Relaxed structures from a DFT study of CH3NHCH2CH adsorbed on Ni/Si-terminated NiSi(111)

They can include metastable forms and reference structures, such as a clean host or a free molecule. Learned potentials proposed many of the starting structures, and made any amorphous part.

A slab (C3H7NNi42Si48), relaxed in rev-vdW-DF2 with the first 51 atoms held:
101
Lattice="12.2077 0 0 -3.6401 9.4845 0 0 0 25" pbc="T T F"
Si 10.925 0.632 6
Si 5.643 3.794 6
Si 0.36 6.955 6
Ni 10.224 2.833 6.214
Ni 4.942 5.995 6.214
Ni -0.341 9.156 6.214
Si 5.426 0.475 6.349
Si 0.144 3.637 6.349
Si 7.069 6.798 6.349
Si 1.746 1.488 6.425
Si 8.671 4.65 6.425
Si 3.389 7.811 6.425
Ni 3.874 2.291 6.56
Ni -1.409 5.453 6.56
Ni 5.516 8.614 6.56
Si 8.455 1.331 6.774
Si 3.172 4.492 6.774
Si -2.11 7.654 6.774
Ni 6.365 2.25 7.511
Ni 1.083 5.412 7.511
Ni 8.008 8.573 7.511
Ni -0.119 1.743 7.78
Ni 6.806 4.905 7.78
Ni 1.523 8.066 7.78
Si 9.998 2.662 8.517
Si 4.716 5.824 8.517
Si -0.567 8.985 8.517
Ni 2.372 1.702 8.731
Ni 9.297 4.863 8.731
Ni 4.015 8.025 8.731
Si 6.102 0.357 8.942
Si 4.499 2.505 8.866
Si 0.82 3.518 8.942
Si -0.783 5.667 8.866
Si 7.745 6.68 8.942
Si 6.142 8.828 8.866
Ni 8.229 1.16 9.077
Ni 2.947 4.321 9.077
Ni -2.336 7.483 9.077
Si 0.603 0.2 9.291
Si 7.528 3.361 9.291
Si 2.246 6.522 9.291
Ni 10.721 1.119 10.028
Ni 5.438 4.28 10.028
Ni 0.156 7.441 10.028
Ni 4.236 0.612 10.296
Ni -1.046 3.773 10.296
Ni 5.879 6.934 10.296
Si 2.147 1.531 11.033
Si 9.072 4.692 11.033
Si 3.789 7.854 11.033
Ni 6.702 0.562 11.249
Ni 1.46 3.725 11.205
Ni 8.362 6.871 11.229
Si 8.849 1.326 11.436
Si 3.586 4.51 11.401
Si -1.707 7.654 11.413
Si 5.179 2.375 11.454
Si -0.107 5.526 11.488
Si 6.804 8.684 11.494
Ni 0.385 0.003 11.578
Ni 7.327 3.162 11.587
Ni 2.028 6.323 11.575
Si -0.288 2.231 11.761
Si 6.595 5.389 11.787
Si 1.329 8.534 11.776
Ni 4.484 6.296 12.543
Ni -0.793 9.444 12.529
Ni 9.766 3.113 12.557
Ni 3.296 2.62 12.819
Ni -2.005 5.762 12.855
Ni 4.904 8.956 12.878
Si 1.299 3.46 13.607
Si 8.167 6.585 13.631
Ni 5.729 2.515 13.661
Ni 0.449 5.689 13.71
Ni 7.371 8.825 13.724
Si 6.593 0.22 13.949
Ni -0.418 1.839 13.935
Si 2.584 6.403 13.93
Si 9.607 1.186 14.017
Si 7.838 3.323 13.973
Si 4.194 4.389 14.024
Ni 6.373 5.056 13.981
Si -1.071 7.551 14.027
Ni 1.13 8.171 13.959
Si -2.698 9.465 13.954
Si 4.224 0.906 14.154
Si -1.037 4.053 14.201
Si 5.803 7.257 14.276
C 8.614 2.185 15.335
N 7.167 0.217 15.917
H 9.393 2.771 15.854
H 4.333 9.055 15.859
C 7.671 1.553 16.348
H 6.775 2.177 16.509
H 2.261 8.149 16.595
H 5.32 0.315 16.931
C 2.568 9.155 16.905
H 8.178 1.426 17.321
H 3.036 9.124 17.901

A slab (C3H7NNi42Si48), relaxed in rev-vdW-DF2 with the first 51 atoms held:
101
Lattice="12.2077 0 0 -3.6401 9.4845 0 0 0 25" pbc="T T F"
Si 10.925 0.632 6
Si 5.643 3.794 6
Si 0.36 6.955 6
Ni 10.224 2.833 6.214
Ni 4.942 5.995 6.214
Ni -0.341 9.156 6.214
Si 5.426 0.475 6.349
Si 0.144 3.637 6.349
Si 7.069 6.798 6.349
Si 1.746 1.488 6.425
Si 8.671 4.65 6.425
Si 3.389 7.811 6.425
Ni 3.874 2.291 6.56
Ni -1.409 5.453 6.56
Ni 5.516 8.614 6.56
Si 8.455 1.331 6.774
Si 3.172 4.492 6.774
Si -2.11 7.654 6.774
Ni 6.365 2.25 7.511
Ni 1.083 5.412 7.511
Ni 8.008 8.573 7.511
Ni -0.119 1.743 7.78
Ni 6.806 4.905 7.78
Ni 1.523 8.066 7.78
Si 9.998 2.662 8.517
Si 4.716 5.824 8.517
Si -0.567 8.985 8.517
Ni 2.372 1.702 8.731
Ni 9.297 4.863 8.731
Ni 4.015 8.025 8.731
Si 6.102 0.357 8.942
Si 4.499 2.505 8.866
Si 0.82 3.518 8.942
Si -0.783 5.667 8.866
Si 7.745 6.68 8.942
Si 6.142 8.828 8.866
Ni 8.229 1.16 9.077
Ni 2.947 4.321 9.077
Ni -2.336 7.483 9.077
Si 0.603 0.2 9.291
Si 7.528 3.361 9.291
Si 2.246 6.522 9.291
Ni 10.721 1.119 10.028
Ni 5.438 4.28 10.028
Ni 0.156 7.441 10.028
Ni 4.236 0.612 10.296
Ni -1.046 3.773 10.296
Ni 5.879 6.934 10.296
Si 2.147 1.531 11.033
Si 9.072 4.692 11.033
Si 3.789 7.854 11.033
Ni 6.724 0.546 11.227
Ni 1.441 3.716 11.212
Ni 8.365 6.905 11.257
Si 8.854 1.351 11.408
Si 3.57 4.493 11.436
Si -1.698 7.672 11.417
Si 5.164 2.359 11.496
Si -0.106 5.524 11.478
Si 6.814 8.712 11.452
Ni 0.382 0.008 11.583
Ni 7.302 3.17 11.585
Ni 2.034 6.329 11.595
Si 6.648 5.386 11.732
Si -0.309 2.231 11.793
Si 1.307 8.555 11.795
Ni 9.777 3.129 12.54
Ni 4.467 6.278 12.553
Ni -0.802 9.468 12.551
Ni -1.987 5.777 12.846
Ni 4.925 8.937 12.825
Ni 3.289 2.634 12.892
Si 6.533 0.266 13.623
Si 1.256 3.447 13.612
Ni 5.738 2.504 13.735
Ni 0.438 5.699 13.696
Si 8.202 6.566 13.666
Ni 7.363 8.804 13.685
Si 0.925 0.048 13.943
Si 7.881 3.147 13.949
Ni 6.492 4.971 13.893
Si 9.512 1.214 14.004
Ni -0.505 1.85 13.978
Si 2.552 6.494 13.998
Si -1.086 7.567 14.039
Ni 1.097 8.23 13.997
Si 4.313 4.355 14.059
Si 5.828 7.19 14.127
Si -1.077 4.071 14.238
Si 4.173 0.941 14.264
C 3.398 5.429 15.386
H 4.273 8.053 15.716
H 2.614 4.892 15.942
N 5.014 7.35 15.9
C 4.333 6.101 16.395
H 6.349 8.852 16.57
H 5.146 5.425 16.709
C 5.943 7.897 16.925
H 6.768 7.186 17.064
H 3.765 6.395 17.295
H 5.406 8.039 17.875

A slab (C3H7NNi42Si48), relaxed in rev-vdW-DF2 with the first 51 atoms held:
101
Lattice="12.2077 0 0 -3.6401 9.4845 0 0 0 25" pbc="T T F"
Si 10.925 0.632 6
Si 5.643 3.794 6
Si 0.36 6.955 6
Ni 10.224 2.833 6.214
Ni 4.942 5.995 6.214
Ni -0.341 9.156 6.214
Si 5.426 0.475 6.349
Si 0.144 3.637 6.349
Si 7.069 6.798 6.349
Si 1.746 1.488 6.425
Si 8.671 4.65 6.425
Si 3.389 7.811 6.425
Ni 3.874 2.291 6.56
Ni -1.409 5.453 6.56
Ni 5.516 8.614 6.56
Si 8.455 1.331 6.774
Si 3.172 4.492 6.774
Si -2.11 7.654 6.774
Ni 6.365 2.25 7.511
Ni 1.083 5.412 7.511
Ni 8.008 8.573 7.511
Ni -0.119 1.743 7.78
Ni 6.806 4.905 7.78
Ni 1.523 8.066 7.78
Si 9.998 2.662 8.517
Si 4.716 5.824 8.517
Si -0.567 8.985 8.517
Ni 2.372 1.702 8.731
Ni 9.297 4.863 8.731
Ni 4.015 8.025 8.731
Si 6.102 0.357 8.942
Si 4.499 2.505 8.866
Si 0.82 3.518 8.942
Si -0.783 5.667 8.866
Si 7.745 6.68 8.942
Si 6.142 8.828 8.866
Ni 8.229 1.16 9.077
Ni 2.947 4.321 9.077
Ni -2.336 7.483 9.077
Si 0.603 0.2 9.291
Si 7.528 3.361 9.291
Si 2.246 6.522 9.291
Ni 10.721 1.119 10.028
Ni 5.438 4.28 10.028
Ni 0.156 7.441 10.028
Ni 4.236 0.612 10.296
Ni -1.046 3.773 10.296
Ni 5.879 6.934 10.296
Si 2.147 1.531 11.033
Si 9.072 4.692 11.033
Si 3.789 7.854 11.033
Ni 8.369 6.88 11.216
Ni 6.72 0.562 11.285
Si 8.876 1.343 11.433
Si 5.235 2.388 11.372
Ni 1.419 3.737 11.355
Si 3.58 4.51 11.424
Si -1.703 7.668 11.419
Si -0.126 5.546 11.468
Ni 2.033 6.307 11.527
Si 6.806 8.685 11.509
Ni 0.378 0.005 11.581
Ni 7.342 3.173 11.588
Si -0.327 2.203 11.804
Si 6.612 5.396 11.798
Si 1.322 8.521 11.785
Ni 3.347 2.541 12.636
Ni 9.809 3.155 12.558
Ni -0.824 9.456 12.569
Ni 4.449 6.27 12.662
Ni -2 5.786 12.865
Ni 4.916 8.937 12.882
Ni 5.774 2.503 13.62
Si 8.172 6.622 13.614
Si 6.523 0.261 13.681
Ni 0.516 5.764 13.656
Ni 7.323 8.858 13.747
Si 2.567 6.799 13.778
Si 0.88 0.023 13.941
Si 7.89 3.234 13.945
Si 1.423 3.449 13.872
Si 9.527 1.27 14.042
Ni -0.45 1.89 14.03
Si 4.268 4.245 13.986
Ni 6.424 5.021 13.992
Si -1.118 7.573 14.034
Ni 1.006 8.332 13.999
Si 4.138 1.061 14.174
Si -0.968 4.111 14.177
Si 5.835 7.227 14.318
C 2.806 3.901 15.226
H 2.288 1.166 15.675
H 2.479 4.803 15.768
N 3.27 1.445 15.887
C 3.21 2.888 16.305
H 4.209 3.128 16.71
H 0.038 9.027 16.716
C 3.763 0.599 17.005
H 2.489 2.932 17.14
H 4.819 0.838 17.189
H 3.17 0.796 17.911

A slab (C3H7NNi42Si48), relaxed in rev-vdW-DF2 with the first 51 atoms held:
101
Lattice="12.2077 0 0 -3.6401 9.4845 0 0 0 25" pbc="T T F"
Si 10.925 0.632 6
Si 5.643 3.794 6
Si 0.36 6.955 6
Ni 10.224 2.833 6.214
Ni 4.942 5.995 6.214
Ni -0.341 9.156 6.214
Si 5.426 0.475 6.349
Si 0.144 3.637 6.349
Si 7.069 6.798 6.349
Si 1.746 1.488 6.425
Si 8.671 4.65 6.425
Si 3.389 7.811 6.425
Ni 3.874 2.291 6.56
Ni -1.409 5.453 6.56
Ni 5.516 8.614 6.56
Si 8.455 1.331 6.774
Si 3.172 4.492 6.774
Si -2.11 7.654 6.774
Ni 6.365 2.25 7.511
Ni 1.083 5.412 7.511
Ni 8.008 8.573 7.511
Ni -0.119 1.743 7.78
Ni 6.806 4.905 7.78
Ni 1.523 8.066 7.78
Si 9.998 2.662 8.517
Si 4.716 5.824 8.517
Si -0.567 8.985 8.517
Ni 2.372 1.702 8.731
Ni 9.297 4.863 8.731
Ni 4.015 8.025 8.731
Si 6.102 0.357 8.942
Si 4.499 2.505 8.866
Si 0.82 3.518 8.942
Si -0.783 5.667 8.866
Si 7.745 6.68 8.942
Si 6.142 8.828 8.866
Ni 8.229 1.16 9.077
Ni 2.947 4.321 9.077
Ni -2.336 7.483 9.077
Si 0.603 0.2 9.291
Si 7.528 3.361 9.291
Si 2.246 6.522 9.291
Ni 10.721 1.119 10.028
Ni 5.438 4.28 10.028
Ni 0.156 7.441 10.028
Ni 4.236 0.612 10.296
Ni -1.046 3.773 10.296
Ni 5.879 6.934 10.296
Si 2.147 1.531 11.033
Si 9.072 4.692 11.033
Si 3.789 7.854 11.033
Ni 6.723 0.557 11.211
Ni 8.37 6.868 11.216
Ni 1.44 3.743 11.255
Si 8.853 1.335 11.432
Si 3.583 4.51 11.416
Si -1.709 7.676 11.405
Si 5.18 2.364 11.485
Si -0.114 5.549 11.465
Si 6.81 8.679 11.496
Ni 0.378 0.009 11.587
Ni 7.322 3.171 11.602
Ni 2.021 6.331 11.588
Si -0.277 2.227 11.726
Si 6.589 5.392 11.789
Si 1.334 8.556 11.792
Ni -0.786 9.459 12.542
Ni 9.748 3.119 12.563
Ni 4.48 6.305 12.551
Ni -2.01 5.78 12.839
Ni 3.295 2.619 12.85
Ni 4.929 8.946 12.88
Si 6.545 0.289 13.611
Si 8.164 6.605 13.596
Ni 5.741 2.545 13.702
Si 1.264 3.409 13.663
Ni 0.429 5.649 13.708
Ni 7.372 8.831 13.739
Ni -0.442 1.812 13.88
Si 2.566 6.371 13.947
Si 9.576 1.185 14.031
Si 7.866 3.361 14.032
Si 4.199 4.407 14.037
Ni 6.381 5.072 13.988
Si -1.049 7.553 13.989
Ni 1.143 8.18 13.978
Si -2.692 9.474 13.954
Si -1.121 4.048 14.149
Si 4.216 0.921 14.236
Si 5.809 7.263 14.273
C 8.704 2.253 15.397
H 7.902 1.734 15.945
N 10.51 4.005 16.043
H 8.852 5.32 16.121
H -1.758 6.118 16.271
C 9.718 2.765 16.426
H -0.785 3.925 16.513
H 10.47 1.987 16.639
C 9.855 5.242 16.561
H 9.204 3.009 17.37
H 9.781 5.181 17.657

A slab (C3H7NNi42Si48), relaxed in rev-vdW-DF2 with the first 51 atoms held:
101
Lattice="12.2077 0 0 -3.6401 9.4845 0 0 0 25" pbc="T T F"
Si 10.925 0.632 6
Si 5.643 3.794 6
Si 0.36 6.955 6
Ni 10.224 2.833 6.214
Ni 4.942 5.995 6.214
Ni -0.341 9.156 6.214
Si 5.426 0.475 6.349
Si 0.144 3.637 6.349
Si 7.069 6.798 6.349
Si 1.746 1.488 6.425
Si 8.671 4.65 6.425
Si 3.389 7.811 6.425
Ni 3.874 2.291 6.56
Ni -1.409 5.453 6.56
Ni 5.516 8.614 6.56
Si 8.455 1.331 6.774
Si 3.172 4.492 6.774
Si -2.11 7.654 6.774
Ni 6.365 2.25 7.511
Ni 1.083 5.412 7.511
Ni 8.008 8.573 7.511
Ni -0.119 1.743 7.78
Ni 6.806 4.905 7.78
Ni 1.523 8.066 7.78
Si 9.998 2.662 8.517
Si 4.716 5.824 8.517
Si -0.567 8.985 8.517
Ni 2.372 1.702 8.731
Ni 9.297 4.863 8.731
Ni 4.015 8.025 8.731
Si 6.102 0.357 8.942
Si 4.499 2.505 8.866
Si 0.82 3.518 8.942
Si -0.783 5.667 8.866
Si 7.745 6.68 8.942
Si 6.142 8.828 8.866
Ni 8.229 1.16 9.077
Ni 2.947 4.321 9.077
Ni -2.336 7.483 9.077
Si 0.603 0.2 9.291
Si 7.528 3.361 9.291
Si 2.246 6.522 9.291
Ni 10.721 1.119 10.028
Ni 5.438 4.28 10.028
Ni 0.156 7.441 10.028
Ni 4.236 0.612 10.296
Ni -1.046 3.773 10.296
Ni 5.879 6.934 10.296
Si 2.147 1.531 11.033
Si 9.072 4.692 11.033
Si 3.789 7.854 11.033
Ni 8.371 6.875 11.233
Ni 6.705 0.57 11.266
Ni 1.426 3.72 11.254
Si 8.858 1.343 11.42
Si 3.568 4.503 11.405
Si -0.14 5.543 11.445
Si -1.712 7.678 11.393
Si 5.169 2.386 11.453
Si 6.801 8.683 11.498
Ni 0.361 0.004 11.551
Ni 7.306 3.171 11.585
Ni 2.023 6.323 11.557
Si -0.335 2.221 11.808
Si 6.615 5.388 11.791
Si 1.335 8.533 11.805
Ni 9.765 3.148 12.549
Ni 4.506 6.292 12.513
Ni -0.848 9.434 12.598
Ni 3.289 2.609 12.832
Ni -1.977 5.83 12.908
Ni 4.917 8.929 12.866
Si 1.274 3.383 13.643
Ni 0.513 5.609 13.593
Si 8.186 6.625 13.636
Si 6.536 0.24 13.672
Ni 5.725 2.492 13.689
Ni 7.322 8.842 13.736
Si 0.851 0.116 13.863
Si 7.854 3.186 13.947
Si 2.625 6.356 13.906
Si 9.468 1.244 14.034
Ni -0.552 1.896 14.022
Si 4.24 4.398 13.993
Ni 6.442 5.007 13.981
Ni 1.158 8.149 14.034
Si -1.15 7.595 14.121
Si 4.179 0.902 14.15
Si -1.072 4.112 14.22
Si 5.813 7.2 14.266
C -0.117 7.85 15.632
H 2.379 1.016 15.708
N 3.384 0.878 15.941
H 0.101 6.924 16.181
H 3.534 2.942 16.391
C -0.122 9.014 16.594
C 3.794 1.98 16.85
H 4.881 1.935 16.994
H 0.831 9.043 17.149
H -0.941 8.941 17.337
H 3.279 1.875 17.816
